Relaxed crystal structures

VMo2S4 (C2/m), relaxed in r2SCAN:
{"group": "C2/m", "cell": {"a": 13.026, "b": 3.256, "c": 5.961, "beta": 113.73}, "sites": [["V", "2a", 0, 0, 0], ["Mo", "4i", 0.2571, 0, 0.3154], ["S", "4i", 0.1087, 0, 0.4483], ["S", "4i", 0.3616, 0, 0.0229]]}

CoMo2S4 (C2/m), relaxed in r2SCAN:
{"group": "C2/m", "cell": {"a": 12.767, "b": 3.258, "c": 5.901, "beta": 115.56}, "sites": [["Co", "2a", 0, 0, 0], ["Mo", "4i", 0.2562, 0, 0.3126], ["S", "4i", 0.1036, 0, 0.4389], ["S", "4i", 0.3629, 0, 0.0231]]}

BaCo2S4 (I4/m), relaxed in r2SCAN:
{"group": "I4/m", "cell": {"a": 7.654, "c": 5.191}, "sites": [["Ba", "2a", 0, 0, 0], ["Co", "4d", 0, 0.5, 0.25], ["S", "8h", 0.6162, 0.195, 0]]}

VMo2S4 (P-1), relaxed in r2SCAN:
{"group": "P-1", "cell": {"a": 6.732, "b": 6.502, "c": 5.985, "alpha": 90.3, "beta": 113.38, "gamma": 103.77}, "sites": [["V", "2i", 0.0047, 0.258, 0.0093], ["Mo", "2i", 0.5125, 0.9008, 0.311], ["Mo", "2i", 0.5118, 0.3552, 0.314], ["S", "2i", 0.208, 0.8026, 0.4333], ["S", "2i", 0.2318, 0.3082, 0.465], ["S", "2i", 0.7283, 0.9356, 0.0302], ["S", "2i", 0.7118, 0.4256, 0.0097]]}

HfV2S4 (C2/m), relaxed in r2SCAN:
{"group": "C2/m", "cell": {"a": 13.169, "b": 3.613, "c": 6.136, "beta": 117.66}, "sites": [["Hf", "2a", 0, 0, 0], ["V", "4i", 0.2599, 0, 0.2845], ["S", "4i", 0.1244, 0, 0.4571], ["S", "4i", 0.3663, 0, 0.0257]]}

TiV2S4 (C2/m), relaxed in r2SCAN:
{"group": "C2/m", "cell": {"a": 12.832, "b": 3.505, "c": 6.03, "beta": 118.17}, "sites": [["Ti", "2a", 0, 0, 0], ["V", "4i", 0.2577, 0, 0.2805], ["S", "4i", 0.1204, 0, 0.4514], ["S", "4i", 0.3702, 0, 0.0314]]}

VS4 (Cccm), relaxed in r2SCAN:
{"group": "Cccm", "cell": {"a": 5.647, "b": 13.135, "c": 6.167}, "sites": [["V", "4a", 0, 0, 0.25], ["S", "8l", 0.0569, 0.1406, 0], ["S", "8l", 0.225, 0.5825, 0]]}

HfV2S4 (P2/m), relaxed in r2SCAN:
{"group": "P2/m", "cell": {"a": 6.145, "b": 3.557, "c": 5.872, "beta": 89.5}, "sites": [["V", "1a", 0, 0, 0], ["V", "1c", 0, 0, 0.5], ["Hf", "1e", 0.5, 0.5, 0], ["S", "2m", 0.3277, 0, 0.2462], ["S", "2n", 0.8354, 0.5, 0.2535]]}

HfV2S4 (Pmna), relaxed in r2SCAN:
{"group": "Pmna", "cell": {"a": 7.035, "b": 6.179, "c": 5.845}, "sites": [["Hf", "2d", 0, 0.5, 0], ["V", "4e", 0.2488, 0, 0], ["S", "4g", 0.25, 0.324, 0.25], ["S", "4h", 0, 0.8341, 0.25]]}

HfV2S4 (P21212), relaxed in r2SCAN:
{"group": "P2_12_12", "cell": {"a": 6.11, "b": 5.844, "c": 7.12}, "sites": [["V", "2a", 0, 0, 0.8827], ["V", "2b", 0, 0.5, 0.8767], ["Hf", "2a", 0, 0, 0.3736], ["S", "4c", 0.3323, 0.2499, 0.8743], ["S", "4c", 0.3371, 0.2535, 0.3652]]}

TiV2S4 (Pmna), relaxed in r2SCAN:
{"group": "Pmna", "cell": {"a": 6.858, "b": 5.941, "c": 5.751}, "sites": [["Ti", "2d", 0, 0.5, 0], ["V", "4e", 0.243, 0, 0], ["S", "4g", 0.25, 0.3322, 0.25], ["S", "4h", 0, 0.8257, 0.2546]]}

V2SiS4 (Pmna), relaxed in r2SCAN:
{"group": "Pmna", "cell": {"a": 6.784, "b": 6.091, "c": 5.485}, "sites": [["Si", "2d", 0, 0.5, 0], ["V", "4e", 0.2798, 0, 0], ["S", "4g", 0.25, 0.3332, 0.25], ["S", "4h", 0, 0.8255, 0.2099]]}
